Relaxed structures from a DFT study of a Ga vacancy near the interface of Al2O3 on GaN(0001)

They can include metastable forms and reference structures, such as a clean host or a free molecule. Learned potentials proposed many of the starting structures, and made any amorphous part.

A periodic cell (Al104Ga149H8N150O158, net moment 3 μB), relaxed in HSE06:
569
Lattice="11.037 11.47 0 -11.92 11.47 0 -0.3313 -0.3754 23.6772" pbc="T T T"
N -3.617 5.499 0.044
N 0.793 10.09 0.039
N -4.059 16.969 0.039
N 0.351 21.559 0.039
N 2.522 4.005 0.076
N -0.524 4.786 0.127
N -3.178 13.927 0.113
N 8.299 13.927 0.118
N 2.084 15.477 0.08
N -0.964 16.256 0.123
N 0.335 1.688 0.198
N 4.746 6.267 0.166
N -4.517 8.556 0.153
N 6.961 8.556 0.15
N -7.575 9.366 0.187
N 3.903 9.369 0.183
N -5.381 11.643 0.236
N 6.097 11.643 0.239
N -0.106 13.16 0.198
N 4.306 17.738 0.172
N 1.68 7.063 0.253
N -1.434 7.833 0.291
N -2.323 10.891 0.282
N 9.154 10.889 0.282
N 1.242 18.534 0.257
N -1.875 19.305 0.287
Ga -8.935 10.628 0.743
Ga 2.544 10.63 0.742
Ga -6.761 12.954 0.673
Ga 4.718 12.955 0.677
Ga -9.763 13.665 0.703
Ga 1.716 13.667 0.704
Ga -4.567 15.207 0.667
Ga 6.913 15.209 0.676
Ga -7.611 15.938 0.742
Ga -1.004 3.01 0.775
Ga 1.225 5.244 0.803
Ga -1.902 6.005 0.803
Ga -4.923 6.752 0.772
Ga 3.477 7.578 0.81
Ga 0.341 8.359 0.835
Ga -5.811 9.829 0.828
Ga 5.666 9.829 0.828
Ga -0.513 11.34 0.8
Ga -1.446 14.482 0.774
Ga 3.869 15.941 0.752
Ga 0.783 16.715 0.803
Ga -2.341 17.477 0.796
Ga -5.366 18.222 0.76
Ga 3.039 19.046 0.82
Ga -0.1 19.829 0.834
Ga -0.956 22.807 0.801
Ga -2.794 9.085 0.883
Ga 8.684 9.084 0.883
Ga -3.62 12.202 0.852
Ga 7.858 12.2 0.856
N 2.112 2.204 2.674
N -0.977 2.975 2.725
N 4.307 4.487 2.702
N 1.23 5.266 2.745
N -4.947 6.789 2.732
N 6.528 6.786 2.726
N 3.435 7.571 2.745
N -8.939 10.624 2.708
N 2.539 10.627 2.708
N -0.526 11.379 2.741
N -6.736 12.913 2.663
N 4.743 12.913 2.667
N 1.67 13.676 2.675
N -1.421 14.449 2.725
N -4.529 15.199 2.665
N 6.955 15.2 2.677
N 3.865 15.963 2.714
N 0.785 16.737 2.745
N -2.307 17.492 2.744
N -0.969 22.844 2.743
N -1.865 6.017 2.753
N 0.354 8.335 2.769
N -2.756 9.094 2.806
N 8.72 9.087 2.805
N -5.831 9.856 2.763
N 5.647 9.851 2.763
N -3.632 12.165 2.779
N 7.846 12.16 2.783
N 2.996 19.036 2.757
N -0.087 19.803 2.769
Ga 4.767 6.276 3.333
Ga -8.489 12.408 3.342
Ga 2.989 12.411 3.343
Ga -6.281 14.687 3.327
Ga 5.199 14.687 3.333
Ga -4.087 16.976 3.34
Ga 0.353 1.698 3.36
Ga 2.551 3.978 3.361
Ga -0.535 4.752 3.388
Ga -3.637 5.5 3.36
Ga 1.676 7.048 3.394
Ga -1.42 7.806 3.389
Ga 6.95 8.549 3.41
Ga -4.522 8.57 3.404
Ga -7.61 9.36 3.372
Ga 3.867 9.361 3.369
Ga 0.794 10.117 3.402
Ga -2.3 10.887 3.398
Ga 9.176 10.879 3.403
Ga -5.412 11.657 3.366
Ga 6.065 11.651 3.371
Ga -0.09 13.173 3.36
Ga -3.197 13.96 3.372
Ga 8.285 13.955 3.372
Ga 2.107 15.45 3.361
Ga -0.981 16.227 3.389
Ga 4.322 17.745 3.358
Ga 1.232 18.517 3.394
Ga -1.862 19.276 3.389
Ga 0.354 21.585 3.402
N 4.569 6.238 5.246
N 0.348 1.693 5.317
N 2.535 3.975 5.32
N -0.534 4.75 5.342
N -3.628 5.517 5.312
N 1.655 7.049 5.343
N -1.419 7.808 5.339
N -4.511 8.587 5.347
N 7.005 8.747 5.315
N -7.611 9.357 5.323
N 3.856 9.37 5.323
N 0.78 10.111 5.346
N -2.293 10.879 5.346
N -5.402 11.648 5.317
N 6.071 11.662 5.321
N -8.497 12.404 5.302
N 2.979 12.413 5.304
N -0.096 13.167 5.319
N -3.181 13.932 5.329
N 8.299 13.939 5.329
N -6.28 14.682 5.291
N 5.202 14.699 5.294
N 2.102 15.456 5.32
N -0.968 16.223 5.344
N -3.937 16.858 5.253
N 4.32 17.762 5.312
N 1.228 18.514 5.343
N -1.844 19.283 5.341
N 0.347 21.578 5.347
N 9.192 10.884 5.351
Ga -4.946 6.794 5.95
Ga -6.735 12.908 5.949
Ga 4.741 12.926 5.95
Ga -7.6 15.94 5.939
Ga 3.876 15.973 5.926
Ga -0.083 -0.082 5.995
Ga 2.102 2.196 5.975
Ga -0.969 2.963 5.978
Ga 1.228 5.262 5.985
Ga -1.866 6.024 5.965
Ga -8.042 7.568 5.952
Ga 3.421 7.599 5.966
Ga 0.338 8.327 5.988
Ga -2.734 9.091 5.973
Ga -5.843 9.867 5.958
Ga 5.609 9.879 5.977
Ga -8.931 10.629 5.975
Ga 2.536 10.64 5.976
Ga -0.532 11.391 5.992
Ga -3.631 12.145 5.962
Ga 7.847 12.148 5.962
Ga 1.66 13.676 5.975
Ga -1.414 14.438 5.977
Ga -4.533 15.188 5.967
Ga 6.966 15.208 5.951
Ga 0.791 16.733 5.989
Ga -2.291 17.517 5.983
Ga -0.086 19.795 5.99
Ga -3.151 20.555 5.993
N 2.098 2.2 7.936
N -0.957 2.954 7.94
N -4.064 3.743 7.9
N 4.312 4.504 7.872
N -1.869 6.023 7.916
N -4.936 6.815 7.894
N -8.049 7.576 7.902
N 3.418 7.585 7.904
N 0.345 8.317 7.941
N -2.713 9.092 7.923
N -5.845 9.882 7.905
N 5.624 9.897 7.914
N -8.943 10.631 7.924
N 2.531 10.634 7.925
N -0.516 11.378 7.949
N -3.626 12.138 7.915
N 7.853 12.143 7.916
N -6.744 12.921 7.896
N 4.731 12.929 7.897
N 1.655 13.674 7.936
N -1.4 14.424 7.94
N -4.507 15.203 7.905
N 3.873 15.985 7.871
N -2.298 17.496 7.921
N -0.089 19.785 7.944
N -3.139 20.57 7.933
N 1.219 5.263 7.958
N 6.547 6.827 8.049
N -11.988 11.379 7.951
N 0.781 16.733 7.961
Ga -2.739 2.457 8.537
Ga 2.568 3.978 8.543
Ga -6.707 6.302 8.489
Ga 4.754 6.299 8.457
Ga -4.5 8.618 8.514
Ga 6.987 8.648 8.497
Ga -7.613 9.366 8.539
Ga 3.861 9.371 8.548
Ga -3.179 13.919 8.54
Ga -6.285 14.703 8.511
Ga 5.194 14.71 8.504
Ga 2.133 15.451 8.544
Ga -4.057 16.986 8.539
Ga 0.352 1.673 8.631
Ga -0.572 4.75 8.577
Ga -3.634 5.53 8.556
Ga 1.671 7.059 8.575
Ga -1.413 7.79 8.584
Ga -10.684 10.086 8.615
Ga 0.79 10.087 8.614
Ga -2.283 10.88 8.576
Ga 9.201 10.89 8.58
Ga -5.407 11.672 8.554
Ga 6.07 11.685 8.557
Ga -8.496 12.403 8.584
Ga 2.98 12.407 8.585
Ga -0.092 13.142 8.629
Ga -1.006 16.218 8.58
Ga 1.24 18.528 8.577
Ga -1.847 19.262 8.594
N -6.693 6.323 10.412
N 4.781 6.322 10.397
N -4.487 8.671 10.445
N 6.996 8.684 10.44
N -6.287 14.728 10.432
N 5.192 14.732 10.429
N -2.735 2.463 10.473
N 2.601 3.98 10.504
N -3.662 5.537 10.518
N -1.406 7.756 10.538
N -7.623 9.379 10.48
N 3.854 9.381 10.484
N -2.258 10.888 10.524
N 9.223 10.894 10.527
N -5.43 11.721 10.501
N 6.047 11.728 10.504
N -8.52 12.4 10.54
N 2.958 12.401 10.54
N -3.177 13.928 10.475
N 2.161 15.45 10.506
N -4.097 17.002 10.514
N -1.845 19.227 10.544
N 0.349 1.641 10.628
N -0.601 4.748 10.552
N 1.699 7.032 10.558
N -10.672 10.022 10.58
N 0.805 10.021 10.579
N -0.094 13.109 10.627
N -1.039 16.216 10.554
N 1.26 18.502 10.561
Ga -4.085 3.724 11.049
Ga 1.225 5.22 11.004
Ga 6.518 6.88 11.043
Ga -4.526 15.193 11.049
Ga 0.785 16.69 11.006
Ga -1.003 2.934 11.141
Ga 4.379 4.562 11.066
Ga -4.963 6.875 11.068
Ga -7.984 7.59 11.083
Ga 3.494 7.589 11.077
Ga -2.702 9.112 11.089
Ga 8.779 9.117 11.09
Ga -5.844 9.925 11.059
Ga 5.635 9.93 11.058
Ga -1.444 14.402 11.142
Ga 3.938 16.031 11.072
Ga 2.126 2.22 11.205
Ga -8.936 10.618 11.209
Ga 2.54 10.619 11.211
Ga -3.636 12.146 11.166
Ga 7.843 12.151 11.167
Ga -6.769 12.994 11.166
Ga 4.707 12.999 11.165
Ga 1.683 13.689 11.205
Ga -1.943 6.024 11.27
Ga 0.341 8.239 11.252
Ga -11.983 11.275 11.297
Ga -0.507 11.273 11.294
Ga -2.382 17.493 11.27
Ga -0.097 19.71 11.255
H -3.596 12.108 12.706
H 7.884 12.119 12.706
O 1.093 5.036 12.835
O -4.885 7.396 12.83
O 6.592 7.393 12.814
O 0.654 16.506 12.838
O -7.588 7.513 12.884
O 3.889 7.506 12.878
O -2.395 8.967 12.919
O -6.143 9.998 12.875
O 5.337 9.994 12.874
O -7.115 13.404 12.938
O 4.356 13.416 12.936
O -4.605 14.845 12.872
O 6.873 14.847 12.872
O -7.162 16.243 12.916
O 4.32 16.251 12.921
O -2.837 20.437 12.919
O 1.84 2.467 13.046
O 1.395 13.937 13.045
O -1.085 3.009 13.079
O -2.442 6.141 13.132
O -0.24 10.713 13.092
O -8.917 10.842 13.096
O 2.562 10.842 13.098
O -1.528 14.48 13.079
O -2.883 17.61 13.133
O -0.681 22.182 13.093
O 0.23 7.858 13.163
O -0.21 19.328 13.165
Al -3.328 7.68 13.661
Al -6.32 14.775 13.742
Al 5.158 14.781 13.743
Al -3.774 19.147 13.651
Al 0.507 3.595 13.788
Al -6.175 8.386 13.803
Al 5.304 8.379 13.796
Al 0.065 15.065 13.789
Al -2.758 2.906 13.883
Al 4.031 6.074 13.911
Al 0.836 6.382 13.94
Al -7.308 10.893 13.938
Al 4.172 10.883 13.936
Al -3.199 14.378 13.885
Al 3.591 17.549 13.915
Al 0.395 17.852 13.942
Al -0.902 9.212 14.065
Al -1.345 20.678 14.067
Al -10.346 11.141 14.31
Al 1.132 11.145 14.311
Al -9.086 13.875 14.535
Al 2.393 13.877 14.532
O -3.268 12.806 14.749
O -0.292 5.238 14.826
O 2.431 6.203 14.755
O -4.505 8.625 14.849
O 6.974 8.618 14.842
O 8.211 12.805 14.75
O -0.732 16.709 14.827
O 1.99 17.675 14.758
Al -2.143 5.742 14.913
Al -2.584 17.214 14.914
O 5.092 6.863 15.047
O -7.22 9.422 14.973
O 4.261 9.416 14.971
O -6.392 11.942 15.012
O 5.083 11.943 15.006
O -7.801 15.056 15.002
O 3.677 15.059 15.004
O -6.389 6.869 15.055
O -1.837 7.627 15.103
O -2.274 19.098 15.104
O 0.416 0.787 15.175
O -2.509 4.025 15.178
O 0.709 9.632 15.236
O -2.032 10.252 15.211
O 9.447 10.251 15.211
O -8.883 12.223 15.226
O 2.591 12.227 15.229
O -0.027 12.259 15.173
O -5.266 14.45 15.223
O 6.211 14.449 15.222
O -2.949 15.496 15.179
O 0.269 21.101 15.237
O 1.348 3.149 15.358
Al -1.777 11.978 15.366
Al 9.702 11.977 15.366
O 0.906 14.62 15.358
Al -4.9 12.645 15.585
Al 6.576 12.643 15.581
O -3.952 5.946 15.664
O -4.392 17.414 15.664
Al -3.509 9.641 15.934
Al 7.968 9.638 15.928
Al -4.974 7.328 16.121
Al 6.504 7.325 16.117
Al -4.017 4.224 16.288
Al -4.457 15.694 16.289
Al 2.423 6.491 16.505
O -4.219 11.095 16.547
O 7.254 11.09 16.541
Al -7.422 12.311 16.499
Al 4.053 12.312 16.496
Al 1.981 17.961 16.507
Al 0.622 1.976 16.636
Al -0.161 5.066 16.629
Al 0.181 13.445 16.635
Al -0.603 16.536 16.629
Al -7.408 9.158 16.66
Al 4.07 9.157 16.658
Al -7.574 15.427 16.73
Al 3.904 15.427 16.731
O -1.152 1.448 16.836
O -8.893 8.218 16.842
O 2.585 8.217 16.839
O -1.594 12.918 16.837
O 0.748 6.497 16.891
Al 0.973 9.096 16.888
O 0.308 17.965 16.894
Al 0.532 20.566 16.89
O -1.749 5.826 16.959
Al -1.863 7.609 17.021
O -2.19 17.297 16.96
Al -2.304 19.081 17.02
O -3.509 8.28 17.079
O 7.969 8.279 17.076
O -5.771 12.904 17.2
O 5.706 12.901 17.196
O 5.325 8.051 17.346
O -8.104 13.835 17.292
O 3.376 13.836 17.294
O 3.231 5.215 17.412
O -6.152 8.055 17.35
O -0.713 8.898 17.438
O -5.999 15.986 17.373
O 5.48 15.986 17.373
O 2.791 16.686 17.414
O -1.154 20.369 17.439
O -0.01 3.559 17.509
O -7.503 10.753 17.459
O 3.974 10.752 17.456
O -0.452 15.028 17.509
O -2.973 3.821 17.77
O -3.413 15.291 17.772
Al -1.921 2.458 18.024
Al -2.359 13.93 18.026
Al -4.772 11.831 18.068
Al 6.706 11.827 18.062
O -10.421 12.868 18.124
O 1.056 12.866 18.122
O -9.931 9.854 18.475
O 1.548 9.854 18.473
Al -2.418 5.357 18.697
O 8.052 12.649 18.745
Al -2.858 16.828 18.697
O -3.425 12.652 18.75
O -1.785 7.218 19
Al -8.621 13.794 18.98
Al 2.864 13.797 18.983
O -2.226 18.687 19
Al -6.411 7.683 19.066
Al 5.066 7.682 19.063
Al -1.208 9.308 19.118
Al -1.649 20.779 19.119
O -5.573 10.796 19.247
O 5.904 10.795 19.243
Al -10.393 11.45 19.207
Al 1.086 11.45 19.206
Al -6.03 16.111 19.2
Al 5.45 16.111 19.2
O -0.635 11.023 19.315
O -1.078 22.494 19.314
Al 0.305 3.47 19.383
O 2.131 3.68 19.354
O -0.774 4.961 19.448
Al 2.925 5.323 19.374
O -6.831 6.015 19.42
O 4.645 6.016 19.42
O -7.738 8.816 19.424
O 3.74 8.815 19.422
O -2.798 10.12 19.367
O 8.68 10.12 19.366
Al -7.392 10.654 19.356
Al 4.085 10.654 19.354
Al -0.133 14.939 19.383
O 1.693 15.15 19.354
Al 2.486 16.793 19.376
O -0.926 2.201 19.501
O 1.669 6.646 19.459
O -1.363 13.67 19.503
O -1.214 16.43 19.451
O 1.229 18.116 19.461
O -8.532 12.073 19.599
O 2.947 12.074 19.597
O -3.943 5.202 19.709
Al 1.935 8.449 19.651
Al -2.063 11.974 19.681
Al 9.413 11.974 19.681
O -7.115 14.749 19.678
O 4.366 14.749 19.679
O -4.385 16.674 19.706
Al 1.494 19.919 19.653
Al -0.202 6.666 19.815
Al -0.643 18.137 19.815
O -4.99 8.103 19.945
O 6.487 8.104 19.942
Al -4.37 9.692 19.873
Al 7.108 9.693 19.871
O 0.107 8.501 20.081
O -0.334 19.972 20.082
O -10.343 11.189 21.137
O 1.137 11.19 21.137
O 0.532 3.627 21.31
O 3.044 5.136 21.301
O -7.507 10.623 21.322
O 3.972 10.624 21.32
O -5.187 13.574 21.349
O 0.095 15.098 21.31
O 2.606 16.606 21.304
O -2.605 12.101 21.413
O 8.871 12.102 21.413
O 6.29 13.572 21.355
O -9.445 8.654 21.471
O 2.034 8.654 21.469
O -8.521 13.755 21.547
O 2.96 13.756 21.549
O -6.116 16.249 21.533
O 5.363 16.248 21.538
O -2.517 3.859 21.591
O -0.703 6.317 21.556
O -4.239 9.758 21.64
O 7.238 9.759 21.639
Al -6.682 14.418 21.559
Al 4.797 14.419 21.565
O -2.958 15.33 21.587
Al -4.319 16.602 21.65
O -1.144 17.788 21.556
Al -3.878 5.13 21.656
O -3.463 6.922 21.729
O -6.654 7.645 21.748
O 4.824 7.645 21.745
O -1.452 9.262 21.745
Al -8.76 11.926 21.677
Al 2.719 11.927 21.677
O -3.904 18.393 21.727
O -1.894 20.735 21.743
Al 0.473 9.595 21.767
Al 0.031 21.065 21.768
Al 2.232 3.644 21.862
Al -0.873 4.52 21.921
Al -4.851 8.07 21.893
Al 6.627 8.071 21.89
Al -3.575 13.608 21.905
Al 7.902 13.607 21.909
Al 1.793 15.115 21.866
Al -1.313 15.991 21.916
Al 4.475 5.899 21.981
Al -7.82 9.006 22.009
Al 3.659 9.008 22.006
Al 4.035 17.368 21.987
Al -1.854 7.526 22.144
Al -2.715 10.477 22.14
Al 8.762 10.478 22.141
Al -2.295 18.998 22.14
H -0.019 1.292 22.857
H 1.34 6.713 22.912
H -5.675 11.236 22.895
H 5.803 11.237 22.897
H -0.46 12.766 22.857
H 0.907 18.186 22.916
N -6.663 14.335 23.647
N -8.829 11.983 23.652
N 2.65 11.985 23.653
N 4.816 14.338 23.656
